Relaxed structures from a DFT study of As substituting for Si at the Σ5 (001) twist grain boundary in diamond-cubic Si

They can include metastable forms and reference structures, such as a clean host or a free molecule. Learned potentials proposed many of the starting structures, and made any amorphous part.

A periodic cell (AsSi251, charge +1), relaxed in r2SCAN:
252
Lattice="8.6081 8.6081 0 -8.6081 8.6081 0 1.5371 -4.3035 33.903" pbc="T T T"
Si 1.142 3.513 0.177
Si 1.142 12.121 0.177
Si -6.319 10.158 0.418
Si 2.289 10.158 0.418
Si -2.649 10.709 0.687
Si 5.959 10.709 0.687
Si -1.782 5.955 0.909
Si -1.781 14.563 0.909
Si -3.615 7.39 1.305
Si 4.993 7.389 1.306
Si -7.921 8.693 1.303
Si 0.687 8.693 1.303
Si -5.448 5.953 1.696
Si 3.16 5.953 1.697
Si -4.582 10.706 1.92
Si 4.026 10.706 1.92
Si -0.911 1.555 2.188
Si -0.911 10.163 2.188
Si 0.242 3.515 2.427
Si 0.242 12.123 2.428
Si -6.941 7.288 2.922
Si 1.667 7.288 2.922
Si -1.318 5.188 3.045
Si -1.318 13.796 3.045
Si 3.608 4.063 3.057
Si -3.725 8.905 3.138
Si 4.884 8.905 3.138
Si 3.609 12.672 3.057
Si 1.775 3.25 4.251
Si -1.873 9.745 4.28
Si 6.735 9.745 4.281
Si 1.776 11.859 4.251
Si -3.234 4.717 4.359
Si 5.373 4.718 4.358
Si 0.057 6.454 4.38
Si 0.056 15.062 4.38
Si -5.381 8.112 4.458
Si 3.227 8.113 4.458
Si -6.129 9.99 5.635
Si 2.481 9.992 5.635
Si -2.543 2.94 5.689
Si -4.28 6.417 5.685
Si 4.328 6.417 5.686
Si -0.859 8.173 5.678
Si 7.748 8.173 5.68
Si -2.543 11.548 5.687
Si 0.891 4.773 5.776
Si 0.892 13.382 5.775
Si -2.59 7.328 7.035
Si 6.016 7.33 7.036
Si -4.335 10.761 7.013
Si 4.274 10.762 7.016
Si 0.832 0.483 7.058
Si -0.849 3.838 7.071
Si -5.97 5.578 7.092
Si 2.638 5.577 7.091
Si 0.833 9.092 7.055
Si -0.85 12.447 7.069
Si 3.448 3.852 8.429
Si -1.738 5.595 8.378
Si 6.872 5.596 8.377
Si -6.847 7.341 8.386
Si 1.761 7.343 8.382
Si -3.465 9.039 8.391
Si 5.144 9.041 8.395
Si 3.45 12.463 8.432
Si -0.017 2.149 8.484
Si -0.016 10.76 8.479
Si 0.015 6.455 9.702
Si 0.012 15.067 9.707
Si -1.764 1.267 9.805
Si 1.735 3.016 9.809
Si -3.449 4.758 9.76
Si 5.155 4.762 9.753
Si -5.146 8.179 9.793
Si 3.458 8.178 9.794
Si -1.764 9.875 9.798
Si 1.733 11.623 9.807
Si -2.642 3.031 11.098
Si 0.844 4.771 11.118
Si -0.837 8.125 11.122
Si 7.774 8.127 11.131
Si -2.64 11.642 11.086
Si 0.852 13.38 11.118
Si 2.587 1.278 11.152
Si -4.278 6.46 11.176
Si 4.332 6.459 11.173
Si 2.59 9.894 11.151
Si -0.895 3.834 12.414
Si -0.906 12.457 12.409
Si 0.856 0.44 12.512
Si 4.273 2.216 12.495
Si -6.067 5.67 12.505
Si 2.54 5.67 12.495
Si 0.858 9.027 12.502
Si 4.278 10.798 12.505
Si -2.468 7.213 12.553
Si 6.124 7.233 12.552
Si -3.281 9.084 13.701
Si 5.381 9.107 13.737
Si -0.06 2.156 13.813
Si 3.223 3.899 13.836
Si -0.016 10.783 13.78
Si 3.226 12.495 13.829
Si -1.783 5.347 13.945
Si 6.836 5.371 13.943
Si -6.743 7.473 13.91
Si 1.882 7.473 13.909
Si -3.618 4.536 15.139
Si 4.996 4.558 15.123
Si -4.897 8.303 15.073
Si 3.73 8.311 15.058
Si 1.312 3.421 15.152
Si 1.314 12.04 15.167
Si -1.668 1.324 15.274
As -1.676 9.927 15.274
Si -0.253 5.089 15.771
Si -0.248 13.712 15.772
Si 0.911 -1.547 16.01
Si 0.913 7.042 15.991
Si -4.034 6.5 16.276
Si 4.579 6.511 16.285
Si -3.159 2.656 16.506
Si 5.387 2.684 16.524
Si -0.691 -0.08 16.896
Si 3.596 1.203 16.902
Si -0.666 8.489 16.947
Si 3.619 9.823 16.894
Si 1.772 2.66 17.289
Si 1.789 11.259 17.293
Si -5.964 6.507 17.515
Si 2.642 6.511 17.514
Si -2.312 7.05 17.788
Si 6.316 7.064 17.786
Si -1.138 5.1 18.025
Si 7.47 5.106 18.024
Si 0.287 1.319 18.52
Si 0.295 9.945 18.532
Si -2.702 3.428 18.643
Si 5.921 3.432 18.653
Si 2.224 4.546 18.651
Si -5.112 8.305 18.74
Si 3.503 8.312 18.728
Si 2.227 13.151 18.654
Si 0.395 13.968 19.848
Si 0.394 5.36 19.851
Si -3.261 7.475 19.886
Si 5.351 7.477 19.879
Si -1.322 2.161 19.974
Si -4.62 3.889 19.96
Si 3.985 3.89 19.957
Si -1.322 10.764 19.986
Si 1.848 0.501 20.059
Si 1.858 9.103 20.061
Si 1.098 -1.379 21.229
Si 1.099 7.228 21.229
Si 2.948 2.19 21.299
Si -3.93 5.666 21.289
Si 4.682 5.668 21.284
Si -2.251 9.052 21.282
Si 6.358 9.057 21.274
Si 2.948 10.8 21.301
Si -0.481 3.833 21.377
Si -0.48 12.445 21.379
Si -0.555 -0.471 22.634
Si -5.723 6.456 22.613
Si 2.887 6.455 22.611
Si -0.553 8.135 22.638
Si 4.637 1.287 22.659
Si 1.261 3.033 22.71
Si -2.232 4.76 22.659
Si 6.375 4.761 22.659
Si 4.639 9.894 22.657
Si 1.261 11.639 22.712
Si 0.355 1.265 23.987
Si -3.114 3.026 24.006
Si 5.495 3.027 24.007
Si -6.523 4.759 24.048
Si 2.086 4.759 24.048
Si -1.393 6.457 24.038
Si 7.215 6.459 24.036
Si -4.859 8.172 23.997
Si 3.751 8.172 23.995
Si 0.354 9.873 23.989
Si -1.374 2.15 25.346
Si -1.374 10.758 25.348
Si 2.051 0.431 25.387
Si -4.81 3.877 25.407
Si 3.798 3.877 25.407
Si 0.341 5.605 25.376
Si 8.948 5.606 25.375
Si -3.133 7.312 25.359
Si 5.475 7.312 25.359
Si 2.053 9.037 25.387
Si 1.194 -1.299 26.735
Si -2.263 0.43 26.703
Si -0.517 3.877 26.723
Si 8.091 3.877 26.723
Si 1.194 7.309 26.734
Si -2.264 9.038 26.704
Si 2.909 2.156 26.763
Si -3.941 5.603 26.752
Si 4.667 5.603 26.752
Si 2.909 10.764 26.763
Si -0.551 -0.453 28.062
Si 4.647 1.281 28.104
Si 1.18 3.042 28.122
Si -2.215 4.743 28.114
Si 6.393 4.743 28.114
Si -5.681 6.457 28.074
Si 2.927 6.457 28.074
Si -0.551 8.155 28.062
Si 4.648 9.889 28.104
Si 1.18 11.65 28.121
Si 0.274 1.275 29.399
Si 0.274 9.883 29.399
Si 3.766 -0.453 29.451
Si -3.104 3.02 29.452
Si 5.504 3.02 29.452
Si -6.52 4.779 29.475
Si 2.088 4.779 29.475
Si -1.351 6.459 29.498
Si 7.257 6.459 29.498
Si 3.767 8.155 29.451
Si 2.015 0.474 30.732
Si 2.015 9.082 30.732
Si -1.413 2.116 30.809
Si 7.195 2.116 30.809
Si -4.823 3.86 30.833
Si 3.785 3.86 30.833
Si -3.146 7.246 30.823
Si 5.462 7.246 30.823
Si 0.436 -2.922 30.882
Si 0.436 5.686 30.882
Si -2.453 0.417 32.146
Si 2.857 2.149 32.132
Si -0.318 3.807 32.05
Si 8.29 3.807 32.05
Si -2.453 9.025 32.147
Si 2.857 10.757 32.132
Si -3.816 5.439 32.228
Si 4.792 5.439 32.228
Si 1.141 -1.053 32.26
Si 1.141 7.556 32.26
Si -1.968 4.601 33.376
Si 6.64 4.601 33.376
Si -0.692 -0.238 33.453
Si 4.236 0.882 33.462
Si -0.692 8.37 33.453
Si 4.236 9.49 33.462
Si 1.246 2.986 33.585
Si 1.246 11.594 33.585

A periodic cell (AsSi251, charge +1), relaxed in r2SCAN:
252
Lattice="8.6081 8.6081 0 -8.6081 8.6081 0 1.5371 -4.3035 33.903" pbc="T T T"
Si 1.142 3.512 0.179
Si 1.142 12.12 0.18
Si -6.318 10.157 0.42
Si 2.29 10.157 0.42
Si -2.648 10.707 0.689
Si 5.96 10.708 0.689
Si -1.781 5.954 0.911
Si -1.781 14.562 0.912
Si -3.615 7.388 1.308
Si 4.993 7.388 1.307
Si -7.92 8.692 1.305
Si 0.688 8.692 1.305
Si -5.448 5.952 1.698
Si 3.16 5.952 1.698
Si -4.581 10.705 1.922
Si 4.027 10.705 1.922
Si -0.911 1.554 2.19
Si -0.911 10.162 2.19
Si 0.242 3.514 2.43
Si 0.242 12.122 2.43
Si -6.94 7.286 2.924
Si 1.668 7.287 2.924
Si -1.317 5.187 3.047
Si -1.317 13.795 3.047
Si 3.609 4.062 3.059
Si -3.724 8.904 3.14
Si 4.884 8.904 3.14
Si 3.609 12.671 3.058
Si 1.777 3.249 4.254
Si -1.872 9.743 4.284
Si 6.736 9.743 4.283
Si 1.777 11.857 4.254
Si -3.234 4.716 4.361
Si 5.374 4.716 4.361
Si 0.057 6.453 4.382
Si 0.058 15.06 4.383
Si -5.38 8.111 4.461
Si 3.228 8.111 4.46
Si -6.127 9.989 5.638
Si 2.481 9.989 5.637
Si -2.543 2.939 5.691
Si -4.28 6.415 5.689
Si 4.329 6.416 5.689
Si -0.859 8.171 5.683
Si 7.75 8.171 5.682
Si -2.542 11.547 5.691
Si 0.892 4.772 5.778
Si 0.893 13.38 5.779
Si -2.591 7.326 7.039
Si 6.018 7.328 7.038
Si -4.334 10.759 7.017
Si 4.274 10.759 7.017
Si 0.833 0.482 7.059
Si -0.849 3.837 7.072
Si -5.969 5.575 7.096
Si 2.638 5.576 7.094
Si 0.833 9.09 7.059
Si -0.849 12.445 7.073
Si 3.449 3.851 8.432
Si -1.737 5.592 8.382
Si 6.873 5.595 8.381
Si -6.847 7.341 8.387
Si 1.761 7.341 8.386
Si -3.463 9.038 8.396
Si 5.146 9.039 8.396
Si 3.45 12.458 8.435
Si -0.016 2.149 8.484
Si -0.015 10.757 8.485
Si 0.013 6.458 9.707
Si 0.015 15.066 9.709
Si -1.763 1.266 9.806
Si 1.734 3.013 9.81
Si -3.45 4.754 9.762
Si 5.157 4.756 9.758
Si -5.147 8.176 9.795
Si 3.461 8.178 9.795
Si -1.763 9.873 9.805
Si 1.735 11.621 9.812
Si -2.641 3.027 11.103
Si 0.847 4.771 11.118
Si -0.834 8.125 11.134
Si 7.774 8.127 11.134
Si -2.639 11.64 11.096
Si 0.848 13.379 11.12
Si 2.588 1.279 11.152
Si -4.276 6.455 11.175
Si 4.334 6.457 11.173
Si 2.589 9.887 11.156
Si -0.892 3.835 12.416
Si -0.892 12.442 12.413
Si 0.859 0.437 12.512
Si 4.279 2.189 12.499
Si -6.066 5.667 12.502
Si 2.541 5.669 12.497
Si 0.857 9.044 12.513
Si 4.276 10.796 12.51
Si -2.484 7.227 12.555
Si 6.125 7.227 12.555
Si -3.23 9.106 13.734
Si 5.378 9.1 13.741
Si -0.061 2.153 13.815
Si 3.238 3.893 13.823
Si -0.056 10.764 13.812
Si 3.23 12.499 13.834
Si -1.786 5.355 13.937
Si 6.835 5.359 13.936
Si -6.738 7.471 13.911
Si 1.871 7.469 13.911
Si 1.318 3.439 15.135
Si -3.616 4.543 15.14
Si 5.003 4.538 15.127
Si -4.884 8.308 15.052
Si 3.72 8.306 15.063
Si 1.315 12.03 15.15
Si -1.672 1.324 15.275
Si -1.666 9.925 15.268
Si -0.254 5.091 15.763
Si -0.244 13.704 15.764
Si 0.912 -1.554 16.005
Si 0.89 7.052 15.997
Si -4.032 6.509 16.279
Si 4.605 6.501 16.269
Si -3.165 2.653 16.503
Si 5.452 2.655 16.492
Si -0.682 -0.078 16.888
Si 3.633 1.207 16.899
Si -0.695 8.527 16.898
Si 3.604 9.826 16.896
Si 1.761 2.602 17.246
Si 1.774 11.266 17.287
Si -5.964 6.506 17.512
Si 2.665 6.562 17.474
Si -2.298 7.063 17.782
Si 6.325 7.065 17.785
Si -1.163 5.09 18.003
Si 7.477 5.105 18.018
Si 0.282 1.315 18.534
Si 0.282 9.935 18.515
Si -2.712 3.419 18.644
Si 5.917 3.43 18.622
As 2.232 4.551 18.64
Si -5.106 8.305 18.73
Si 3.506 8.332 18.748
Si 2.226 13.151 18.651
Si 0.341 5.39 19.848
Si 0.396 13.966 19.846
Si -3.258 7.474 19.879
Si 5.357 7.48 19.875
Si -1.331 2.16 19.976
Si -4.625 3.891 19.962
Si 4.025 3.866 19.987
Si -1.327 10.77 19.977
Si 1.854 0.491 20.055
Si 1.843 9.121 20.058
Si 1.098 -1.384 21.229
Si 1.109 7.241 21.232
Si 2.938 2.178 21.305
Si -3.93 5.669 21.285
Si 4.68 5.681 21.287
Si -2.252 9.055 21.272
Si 6.359 9.055 21.281
Si 2.947 10.803 21.303
Si -0.476 3.825 21.378
Si -0.479 12.442 21.374
Si -0.552 -0.473 22.635
Si -5.722 6.456 22.613
Si 2.886 6.455 22.618
Si -0.559 8.135 22.635
Si 4.643 1.287 22.659
Si 1.264 3.034 22.718
Si -2.23 4.766 22.655
Si 6.377 4.755 22.656
Si 4.637 9.896 22.658
Si 1.259 11.641 22.712
Si 0.353 1.263 23.99
Si -3.109 3.027 24.003
Si 5.495 3.026 24.009
Si -6.523 4.76 24.049
Si -1.392 6.458 24.038
Si 7.212 6.457 24.034
Si -4.861 8.173 23.996
Si 3.751 8.175 23.998
Si 0.356 9.872 23.987
Si 2.087 4.76 24.055
Si -1.374 2.152 25.348
Si -1.374 10.756 25.347
Si 2.052 0.431 25.389
Si -4.808 3.879 25.404
Si 3.799 3.877 25.411
Si 0.34 5.607 25.379
Si 8.946 5.604 25.374
Si -3.134 7.313 25.358
Si 5.475 7.311 25.36
Si 2.051 9.038 25.388
Si 1.192 -1.299 26.734
Si -2.263 0.429 26.704
Si -0.517 3.877 26.726
Si 8.091 3.876 26.723
Si 1.195 7.31 26.738
Si -2.263 9.037 26.705
Si 2.908 2.156 26.766
Si -3.941 5.604 26.751
Si 4.668 5.603 26.755
Si 2.911 10.765 26.762
Si -0.552 -0.453 28.063
Si 4.648 1.28 28.106
Si 1.18 3.042 28.124
Si -2.216 4.743 28.115
Si 6.394 4.741 28.115
Si -5.682 6.457 28.073
Si 2.927 6.457 28.077
Si -0.551 8.155 28.064
Si 4.648 9.889 28.105
Si 1.182 11.65 28.121
Si 0.274 1.275 29.4
Si 0.275 9.884 29.4
Si 3.766 -0.454 29.452
Si -3.104 3.02 29.453
Si 5.504 3.02 29.454
Si -6.52 4.778 29.476
Si 2.088 4.778 29.478
Si -1.351 6.458 29.5
Si 7.258 6.458 29.5
Si 3.767 8.155 29.453
Si 2.015 0.473 30.734
Si 2.015 9.082 30.734
Si -1.413 2.116 30.81
Si 7.196 2.115 30.81
Si -4.823 3.859 30.834
Si 3.785 3.859 30.835
Si -3.146 7.245 30.824
Si 5.463 7.245 30.824
Si 0.436 -2.922 30.884
Si 0.436 5.686 30.885
Si -2.453 0.416 32.148
Si 2.857 2.148 32.134
Si -0.318 3.807 32.052
Si 8.29 3.807 32.052
Si -2.452 9.024 32.148
Si 2.857 10.756 32.133
Si -3.816 5.438 32.23
Si 4.793 5.438 32.23
Si 1.142 -1.053 32.262
Si 1.142 7.555 32.262
Si -1.968 4.6 33.378
Si 6.641 4.6 33.378
Si -0.692 -0.238 33.455
Si 4.237 0.881 33.464
Si -0.692 8.369 33.455
Si 4.236 9.49 33.463
Si 1.246 2.985 33.587
Si 1.246 11.593 33.587

A periodic cell (AsSi251, charge +1), relaxed in r2SCAN:
252
Lattice="8.6081 8.6081 0 -8.6081 8.6081 0 1.5371 -4.3035 33.903" pbc="T T T"
Si 1.142 3.513 0.179
Si 1.142 12.121 0.179
Si -6.318 10.158 0.419
Si 2.29 10.158 0.419
Si -2.649 10.709 0.689
Si 5.96 10.709 0.689
Si -1.781 5.955 0.911
Si -1.781 14.563 0.911
Si -3.615 7.39 1.307
Si 4.993 7.389 1.307
Si -7.921 8.693 1.305
Si 0.687 8.693 1.305
Si -5.448 5.954 1.698
Si 3.16 5.953 1.698
Si -4.581 10.706 1.922
Si 4.027 10.706 1.921
Si -0.911 1.555 2.19
Si -0.911 10.163 2.19
Si 0.242 3.515 2.43
Si 0.242 12.123 2.43
Si -6.941 7.288 2.924
Si 1.668 7.288 2.924
Si -1.318 5.188 3.047
Si -1.318 13.796 3.047
Si 3.609 4.064 3.058
Si -3.724 8.905 3.14
Si 4.883 8.905 3.14
Si 3.609 12.672 3.058
Si 1.776 3.251 4.254
Si -1.873 9.746 4.283
Si 6.735 9.745 4.283
Si 1.776 11.859 4.253
Si -3.234 4.718 4.361
Si 5.374 4.718 4.361
Si 0.057 6.455 4.382
Si 0.057 15.063 4.382
Si -5.381 8.113 4.46
Si 3.228 8.113 4.46
Si -6.128 9.991 5.637
Si 2.481 9.991 5.637
Si -2.543 2.941 5.69
Si -4.28 6.418 5.688
Si 4.329 6.418 5.689
Si -0.859 8.174 5.682
Si 7.749 8.173 5.682
Si -2.543 11.549 5.691
Si 0.892 4.775 5.778
Si 0.892 13.382 5.777
Si -2.591 7.33 7.037
Si 6.018 7.33 7.039
Si -4.335 10.762 7.016
Si 4.274 10.761 7.017
Si 0.832 0.484 7.059
Si -0.849 3.839 7.072
Si -5.97 5.578 7.094
Si 2.639 5.58 7.094
Si 0.833 9.093 7.059
Si -0.849 12.448 7.072
Si 3.449 3.854 8.432
Si -1.737 5.596 8.379
Si 6.873 5.597 8.382
Si -6.848 7.343 8.386
Si 1.762 7.345 8.387
Si -3.463 9.041 8.395
Si 5.145 9.041 8.397
Si 3.448 12.461 8.432
Si -0.017 2.152 8.484
Si -0.016 10.761 8.485
Si 0.014 6.46 9.705
Si 0.015 15.068 9.709
Si -1.763 1.268 9.807
Si 1.734 3.016 9.809
Si -3.451 4.758 9.757
Si 5.157 4.76 9.758
Si -5.148 8.18 9.793
Si 3.461 8.182 9.798
Si -1.765 9.878 9.804
Si 1.734 11.625 9.812
Si -2.642 3.034 11.098
Si 0.848 4.774 11.117
Si -0.834 8.129 11.128
Si 7.774 8.127 11.134
Si -2.641 11.643 11.098
Si 0.847 13.38 11.122
Si 2.588 1.282 11.152
Si -4.278 6.458 11.17
Si 4.333 6.46 11.175
Si 2.59 9.894 11.157
Si -0.892 3.836 12.412
Si -0.896 12.446 12.417
Si 0.858 0.441 12.512
Si 4.273 2.2 12.502
Si -6.066 5.671 12.502
Si 2.541 5.67 12.499
Si -2.485 7.231 12.545
Si 0.855 9.047 12.51
Si 4.28 10.805 12.509
Si 6.126 7.229 12.555
Si -3.231 9.107 13.722
Si 5.379 9.105 13.734
Si -0.061 2.158 13.813
Si 3.23 3.897 13.836
Si -0.055 10.765 13.812
Si 3.231 12.507 13.84
Si -1.776 5.367 13.928
Si 6.829 5.362 13.941
Si -6.738 7.473 13.912
Si 1.876 7.477 13.904
Si -4.889 8.336 15.05
Si -3.589 4.529 15.135
Si 4.996 4.549 15.136
Si 3.726 8.31 15.056
Si 1.314 3.422 15.151
Si 1.313 12.033 15.153
Si -1.667 1.316 15.271
Si -1.684 9.942 15.263
Si -0.244 5.104 15.751
Si -0.251 13.701 15.77
Si 0.905 -1.556 16.003
Si 0.933 7.046 16.005
Si -4.092 6.49 16.243
Si 4.584 6.512 16.278
Si -3.16 2.644 16.504
Si 5.444 2.665 16.504
Si -0.689 -0.084 16.895
Si 3.607 1.234 16.887
Si -0.637 8.556 16.857
Si 3.611 9.822 16.892
Si 1.769 2.661 17.29
Si 1.774 11.252 17.282
Si -5.984 6.496 17.527
Si 2.657 6.508 17.519
As -2.299 7.067 17.771
Si 6.316 7.062 17.784
Si -1.12 5.07 18.02
Si 7.463 5.099 18.022
Si 0.283 1.322 18.516
Si 0.287 9.927 18.537
Si -2.715 3.422 18.641
Si 5.899 3.433 18.641
Si 2.225 4.546 18.651
Si -5.141 8.325 18.713
Si 3.506 8.315 18.73
Si 2.211 13.135 18.659
Si 0.383 13.965 19.849
Si 0.399 5.369 19.856
Si -3.323 7.501 19.907
Si 5.353 7.476 19.878
Si -1.324 2.163 19.974
Si -4.631 3.882 19.96
Si 3.983 3.891 19.963
Si -1.332 10.774 19.971
Si 1.837 0.502 20.064
Si 1.86 9.105 20.06
Si 1.092 -1.383 21.227
Si 1.107 7.234 21.236
Si 2.947 2.19 21.298
Si -3.93 5.651 21.29
Si 4.681 5.67 21.285
Si -2.237 9.059 21.275
Si 6.356 9.057 21.273
Si 2.948 10.795 21.307
Si -0.481 3.835 21.375
Si -0.483 12.439 21.38
Si -0.557 -0.47 22.635
Si -5.727 6.46 22.61
Si 2.891 6.453 22.616
Si -0.55 8.131 22.639
Si 4.634 1.28 22.654
Si 1.261 3.031 22.71
Si -2.227 4.758 22.662
Si 6.374 4.759 22.659
Si 4.64 9.892 22.661
Si 1.259 11.638 22.712
Si 0.353 1.265 23.988
Si -3.114 3.024 24.009
Si 5.496 3.022 24.003
Si -6.521 4.757 24.047
Si 2.086 4.757 24.049
Si -1.393 6.456 24.041
Si 7.214 6.457 24.036
Si -4.858 8.17 23.998
Si 3.751 8.172 24
Si 0.355 9.872 23.991
Si -1.374 2.15 25.349
Si -1.375 10.757 25.348
Si 2.051 0.43 25.387
Si -4.81 3.877 25.408
Si 3.798 3.872 25.406
Si 0.342 5.603 25.378
Si 8.949 5.607 25.374
Si -3.133 7.311 25.362
Si 5.476 7.31 25.361
Si 2.052 9.036 25.389
Si 1.194 -1.299 26.735
Si -2.263 0.429 26.705
Si -0.517 3.876 26.725
Si 8.092 3.877 26.722
Si 1.194 7.308 26.736
Si -2.263 9.037 26.706
Si 2.909 2.155 26.765
Si -3.941 5.602 26.754
Si 4.668 5.6 26.751
Si 2.908 10.764 26.764
Si -0.551 -0.453 28.064
Si 4.647 1.28 28.106
Si 1.181 3.041 28.123
Si -2.215 4.742 28.116
Si 6.393 4.742 28.114
Si -5.682 6.457 28.075
Si 2.928 6.454 28.074
Si -0.551 8.154 28.064
Si 4.647 9.888 28.105
Si 1.18 11.65 28.122
Si 0.274 1.275 29.4
Si 0.274 9.883 29.4
Si 3.767 -0.454 29.454
Si -3.104 3.019 29.453
Si 5.505 3.02 29.453
Si -6.521 4.778 29.476
Si 2.088 4.778 29.477
Si -1.351 6.458 29.5
Si 7.257 6.458 29.499
Si 3.767 8.153 29.452
Si 2.015 0.474 30.734
Si 2.015 9.081 30.733
Si -1.413 2.115 30.81
Si 7.195 2.115 30.81
Si -4.823 3.859 30.834
Si 3.785 3.859 30.834
Si -3.146 7.245 30.825
Si 5.463 7.245 30.824
Si 0.436 -2.922 30.884
Si 0.436 5.686 30.884
Si -2.453 0.417 32.148
Si 2.857 2.149 32.133
Si -0.318 3.807 32.052
Si 8.29 3.807 32.052
Si -2.453 9.025 32.148
Si 2.857 10.756 32.133
Si -3.816 5.438 32.23
Si 4.792 5.438 32.23
Si 1.142 -1.053 32.262
Si 1.142 7.555 32.262
Si -1.968 4.601 33.378
Si 6.641 4.601 33.378
Si -0.692 -0.238 33.455
Si 4.236 0.882 33.464
Si -0.692 8.37 33.455
Si 4.236 9.49 33.463
Si 1.246 2.986 33.587
Si 1.246 11.594 33.587
